Relaxed structures: Fm-3m Mg2Si(110) on I4/mmm Ba2ZnN2(110)

4 cells of Mg2Si(110) on 3 of Ba2ZnN2(110), with [1-11] along [3-3-1]; the film is strained by +2.1% and −1.6% in the plane and +0.1% along its normal. The learned potential PET-MAD placed the film on the substrate, for up to three pairs of terminations. DFT then relaxed up to 6 Å on each side of the interface, with the rest of the substrate held and the rest of the film rigid, and the same atoms of each slab alone.

The interface (48 Ba, 80 Mg, 48 N, 40 Si and 24 Zn atoms), relaxed in r2SCAN+rVV10:
240
Lattice="-8.7945 -6.4571 0 8.7945 -6.4571 0 0 0 57.6" pbc="T T F"
Ba 0 -10.822 7.255
Ba -2.93 -8.548 7.255
Ba 2.933 -8.548 7.255
Zn -5.873 -6.461 7.282
Zn -0.01 -6.461 7.282
Zn 5.853 -6.461 7.282
Ba -2.931 -4.365 7.255
Ba 2.932 -4.365 7.255
Ba 0.001 -2.091 7.255
N -5.887 -8.277 7.398
N -0.024 -8.277 7.398
N 5.839 -8.277 7.398
N -5.868 -4.646 7.394
N -0.005 -4.646 7.394
N 5.858 -4.646 7.394
N -0.006 -11.095 10.071
N -2.942 -8.276 10.072
N 2.921 -8.276 10.072
Zn -2.937 -6.457 10.078
Zn 2.926 -6.457 10.078
Zn 8.789 -6.457 10.078
N -2.938 -4.638 10.071
N 2.925 -4.638 10.071
N -0.011 -1.819 10.072
Ba -5.866 -8.456 10.169
Ba -0.003 -8.456 10.169
Ba 5.86 -8.456 10.169
Ba -5.864 -4.455 10.167
Ba -0.001 -4.455 10.167
Ba 5.862 -4.455 10.167
Ba 0 -10.908 13.085
Ba -2.931 -8.463 13.085
Ba 2.932 -8.463 13.085
N -5.863 -8.281 13.085
N 0 -8.281 13.085
N 5.863 -8.281 13.085
Zn -5.863 -6.457 13.085
Zn 0 -6.457 13.085
Zn 5.863 -6.457 13.085
N -5.863 -4.633 13.085
N 0 -4.633 13.085
N 5.863 -4.633 13.085
Ba -2.931 -4.451 13.085
Ba 2.932 -4.451 13.085
Ba 0 -2.006 13.085
N 0 -11.09 16.017
Ba -5.863 -8.463 16.017
Ba 0 -8.463 16.017
Ba 5.863 -8.463 16.017
N -2.931 -8.281 16.017
N 2.932 -8.281 16.017
Zn -2.932 -6.457 16.017
Zn 2.932 -6.457 16.017
N -2.931 -4.633 16.017
N 2.932 -4.633 16.017
Ba -5.863 -4.451 16.017
Ba 0 -4.451 16.017
Ba 5.863 -4.451 16.017
N 0 -1.824 16.017
Zn 0 0 16.017
Ba 0 -10.908 18.948
Ba -2.931 -8.463 18.948
Ba 2.932 -8.463 18.948
N -5.863 -8.281 18.948
N 0 -8.281 18.948
N 5.863 -8.281 18.948
Zn -5.863 -6.457 18.948
Zn 0 -6.457 18.948
Zn 5.863 -6.457 18.948
N -5.863 -4.633 18.948
N 0 -4.633 18.948
N 5.863 -4.633 18.948
Ba -2.931 -4.451 18.948
Ba 2.932 -4.451 18.948
Ba 0 -2.006 18.948
N 0 -11.09 21.88
Ba -5.863 -8.463 21.88
Ba 0 -8.463 21.88
Ba 5.863 -8.463 21.88
N -2.931 -8.281 21.88
N 2.932 -8.281 21.88
Zn -2.932 -6.457 21.88
Zn 2.932 -6.457 21.88
N -2.931 -4.633 21.88
N 2.932 -4.633 21.88
Ba -5.863 -4.451 21.88
Ba 0 -4.451 21.88
Ba 5.863 -4.451 21.88
N 0 -1.824 21.88
Zn 0 0 21.88
N -5.878 -8.277 24.717
N 5.877 -8.275 24.717
Zn -5.879 -6.457 24.712
Zn 5.881 -6.456 24.712
N -5.876 -4.638 24.716
N 5.88 -4.636 24.717
Ba 0.001 -10.916 24.788
Ba -2.961 -8.431 24.844
Ba 2.963 -8.432 24.843
Ba -2.961 -4.481 24.844
Ba 2.963 -4.482 24.845
Ba 0.001 -1.997 24.788
Zn 0.001 -6.456 24.907
N 0.001 -8.274 24.977
N 0.001 -4.639 24.978
Ba -5.984 -8.491 27.535
Ba 5.985 -8.486 27.534
Ba -5.981 -4.425 27.533
Ba 5.988 -4.419 27.534
N 0.004 -11.001 27.781
Ba 0.006 -8.393 27.761
N -3.259 -8.318 27.824
N 3.256 -8.322 27.825
Zn -8.793 -6.455 27.806
N -3.253 -4.588 27.824
N 3.264 -4.592 27.823
Ba -0.002 -4.517 27.762
N 0 -1.91 27.782
Zn -3.041 -6.454 27.925
Zn 3.045 -6.456 27.925
Mg 0.003 -11.353 29.965
Mg -3.898 -8.09 29.965
Mg 3.894 -8.096 29.963
Mg -3.892 -4.815 29.963
Mg 3.904 -4.82 29.965
Mg 0.001 -1.556 29.966
Si -6.4 -6.455 30.146
Si 6.404 -6.453 30.145
Si -1.976 -6.455 30.465
Si 1.981 -6.453 30.466
Mg 0.003 -7.902 30.962
Mg 0.002 -5.006 30.964
Si -4.394 -9.682 32.3
Si 4.399 -9.682 32.299
Mg -6.515 -7.999 32.301
Mg 6.519 -7.998 32.3
Mg -6.515 -4.909 32.3
Mg 6.52 -4.908 32.3
Si 0.003 -9.864 32.487
Si 0.002 -3.043 32.487
Mg -2.279 -8.12 32.608
Mg 2.285 -8.119 32.61
Mg -2.28 -4.788 32.609
Mg 2.285 -4.787 32.609
Mg 0.003 -11.347 34.687
Mg -4.469 -8.07 34.686
Mg 0.003 -8.075 34.689
Mg 4.474 -8.069 34.686
Si -6.594 -6.454 34.692
Si -2.223 -6.453 34.746
Si 2.228 -6.453 34.747
Si 6.599 -6.453 34.692
Mg -4.469 -4.837 34.686
Mg 0.003 -4.831 34.689
Mg 4.474 -4.837 34.686
Mg 0.002 -1.56 34.687
Mg -2.195 -11.301 36.923
Si -4.394 -9.682 36.923
Si 0.003 -9.682 36.923
Si 4.4 -9.682 36.923
Mg -6.594 -8.063 36.924
Mg -2.196 -8.063 36.924
Mg 2.201 -8.063 36.924
Mg 6.598 -8.063 36.924
Mg -6.593 -4.843 36.923
Mg -2.195 -4.843 36.923
Mg 2.202 -4.843 36.923
Si 0.003 -3.225 36.923
Mg 0.002 -11.292 39.16
Mg -4.394 -8.072 39.16
Mg 0.003 -8.072 39.16
Mg 4.401 -8.072 39.16
Si -6.593 -6.453 39.16
Si -2.196 -6.453 39.16
Si 2.201 -6.453 39.16
Si 6.599 -6.453 39.16
Mg -4.395 -4.835 39.16
Mg 0.002 -4.835 39.16
Mg 4.4 -4.835 39.16
Mg 0.003 -1.615 39.16
Mg -2.195 -11.301 41.397
Si -4.394 -9.682 41.397
Si 0.003 -9.682 41.397
Si 4.4 -9.682 41.397
Mg -6.594 -8.063 41.397
Mg -2.196 -8.063 41.397
Mg 2.201 -8.063 41.397
Mg 6.598 -8.063 41.397
Mg -6.593 -4.843 41.397
Mg -2.195 -4.843 41.397
Mg 2.202 -4.843 41.397
Si 0.003 -3.225 41.397
Mg 0.002 -11.292 43.634
Mg -4.394 -8.072 43.633
Mg 0.003 -8.072 43.633
Mg 4.401 -8.072 43.633
Si -6.593 -6.453 43.634
Si -2.196 -6.453 43.634
Si 2.201 -6.453 43.634
Si 6.599 -6.453 43.634
Mg -4.395 -4.835 43.634
Mg 0.002 -4.835 43.634
Mg 4.4 -4.835 43.634
Mg 0.003 -1.615 43.633
Mg -2.195 -11.301 45.87
Si -4.394 -9.682 45.871
Si 0.003 -9.682 45.871
Si 4.4 -9.682 45.871
Mg -6.594 -8.063 45.871
Mg -2.196 -8.063 45.871
Mg 2.201 -8.063 45.871
Mg 6.598 -8.063 45.871
Mg -6.593 -4.843 45.87
Mg -2.195 -4.843 45.87
Mg 2.202 -4.843 45.87
Si 0.003 -3.225 45.871
Mg 0.003 -11.267 48.116
Mg -4.393 -8.097 48.115
Mg 0.004 -8.097 48.115
Mg 4.401 -8.097 48.115
Mg -4.394 -4.81 48.116
Mg 0.003 -4.81 48.116
Mg 4.401 -4.81 48.116
Mg 0.004 -1.64 48.115
Si -6.592 -6.453 48.153
Si -2.195 -6.453 48.153
Si 2.202 -6.453 48.153
Si 6.6 -6.453 48.153
Mg -2.197 -11.161 50.245
Mg 2.201 -11.161 50.245
Mg -2.197 -8.21 50.241
Mg 2.2 -8.21 50.241
Mg -2.197 -4.704 50.245
Mg 2.201 -4.704 50.245
Mg -2.197 -1.753 50.241
Mg 2.2 -1.753 50.241
Si -4.397 -9.683 50.342
Si 0 -9.683 50.342
Si 4.397 -9.683 50.342
Si 0 -3.226 50.342

The strained slab of Fm-3m Mg2Si(110) alone (80 Mg and 40 Si atoms), relaxed in r2SCAN+rVV10:
120
Lattice="-8.7945 -6.4571 0 8.7945 -6.4571 0 0 0 33.6" pbc="T T F"
Si -6.592 -6.451 6.749
Si -2.195 -6.451 6.748
Si 2.2 -6.453 6.748
Si 6.601 -6.452 6.748
Mg 0.004 -11.437 6.85
Mg -4.395 -7.929 6.845
Mg 0.002 -7.929 6.847
Mg 4.401 -7.929 6.846
Mg 0.004 -1.472 6.847
Mg -4.394 -4.98 6.851
Mg 0.003 -4.98 6.85
Mg 4.401 -4.98 6.851
Si -4.395 -9.682 8.936
Si 0.003 -9.682 8.935
Si 4.401 -9.682 8.935
Si 0.003 -3.224 8.936
Mg -6.592 -8.034 8.977
Mg -2.196 -8.034 8.976
Mg 2.202 -8.034 8.976
Mg 6.599 -8.034 8.976
Mg -6.592 -4.871 8.978
Mg -2.195 -4.871 8.979
Mg 2.202 -4.871 8.978
Mg 6.599 -4.871 8.979
Mg 0.003 -11.302 11.208
Mg -4.395 -8.062 11.207
Mg 0.002 -8.062 11.206
Mg 4.4 -8.062 11.207
Si -6.593 -6.452 11.242
Si -2.196 -6.453 11.243
Si 2.201 -6.453 11.243
Si 6.599 -6.452 11.242
Mg -4.394 -4.845 11.208
Mg 0.003 -4.845 11.208
Mg 4.4 -4.845 11.208
Mg 0.003 -1.605 11.206
Mg -2.197 -11.299 13.433
Si -4.396 -9.68 13.433
Si 0.001 -9.68 13.433
Si 4.398 -9.68 13.433
Mg -6.596 -8.062 13.434
Mg -2.198 -8.062 13.434
Mg 2.199 -8.062 13.434
Mg 6.596 -8.062 13.434
Mg -6.595 -4.842 13.433
Mg -2.197 -4.842 13.433
Mg 2.2 -4.842 13.433
Si 0.001 -3.223 13.433
Mg 0 -11.291 15.67
Mg -4.396 -8.071 15.67
Mg 0.001 -8.071 15.67
Mg 4.399 -8.071 15.67
Si -6.595 -6.452 15.67
Si -2.198 -6.452 15.67
Si 2.199 -6.452 15.67
Si 6.597 -6.452 15.67
Mg -4.397 -4.833 15.67
Mg 0 -4.833 15.67
Mg 4.398 -4.833 15.67
Mg 0.001 -1.614 15.67
Mg -2.197 -11.299 17.907
Si -4.396 -9.68 17.907
Si 0.001 -9.68 17.907
Si 4.398 -9.68 17.907
Mg -6.596 -8.062 17.907
Mg -2.198 -8.062 17.907
Mg 2.199 -8.062 17.907
Mg 6.596 -8.062 17.907
Mg -6.595 -4.842 17.907
Mg -2.197 -4.842 17.907
Mg 2.2 -4.842 17.907
Si 0.001 -3.223 17.907
Mg 0 -11.291 20.144
Mg -4.396 -8.071 20.143
Mg 0.001 -8.071 20.143
Mg 4.399 -8.071 20.143
Si -6.595 -6.452 20.144
Si -2.198 -6.452 20.144
Si 2.199 -6.452 20.144
Si 6.597 -6.452 20.144
Mg -4.397 -4.833 20.144
Mg 0 -4.833 20.144
Mg 4.398 -4.833 20.144
Mg 0.001 -1.614 20.143
Mg -2.197 -11.299 22.38
Si -4.396 -9.68 22.381
Si 0.001 -9.68 22.381
Si 4.398 -9.68 22.381
Mg -6.596 -8.062 22.381
Mg -2.198 -8.062 22.381
Mg 2.199 -8.062 22.381
Mg 6.596 -8.062 22.381
Mg -6.595 -4.842 22.38
Mg -2.197 -4.842 22.38
Mg 2.2 -4.842 22.38
Si 0.001 -3.223 22.381
Mg 0.001 -11.265 24.626
Mg -4.395 -8.096 24.625
Mg 0.002 -8.096 24.625
Mg 4.399 -8.096 24.625
Mg -4.396 -4.808 24.626
Mg 0.001 -4.808 24.626
Mg 4.399 -4.808 24.626
Mg 0.002 -1.639 24.625
Si -6.594 -6.452 24.663
Si -2.197 -6.452 24.663
Si 2.2 -6.452 24.663
Si 6.598 -6.452 24.663
Mg -2.199 -11.159 26.755
Mg 2.199 -11.16 26.755
Mg -2.199 -8.209 26.751
Mg 2.198 -8.209 26.751
Mg -2.199 -4.702 26.755
Mg 2.199 -4.702 26.755
Mg -2.199 -1.752 26.751
Mg 2.198 -1.752 26.751
Si -4.399 -9.682 26.852
Si -0.002 -9.682 26.852
Si 4.395 -9.682 26.852
Si -0.002 -3.225 26.852
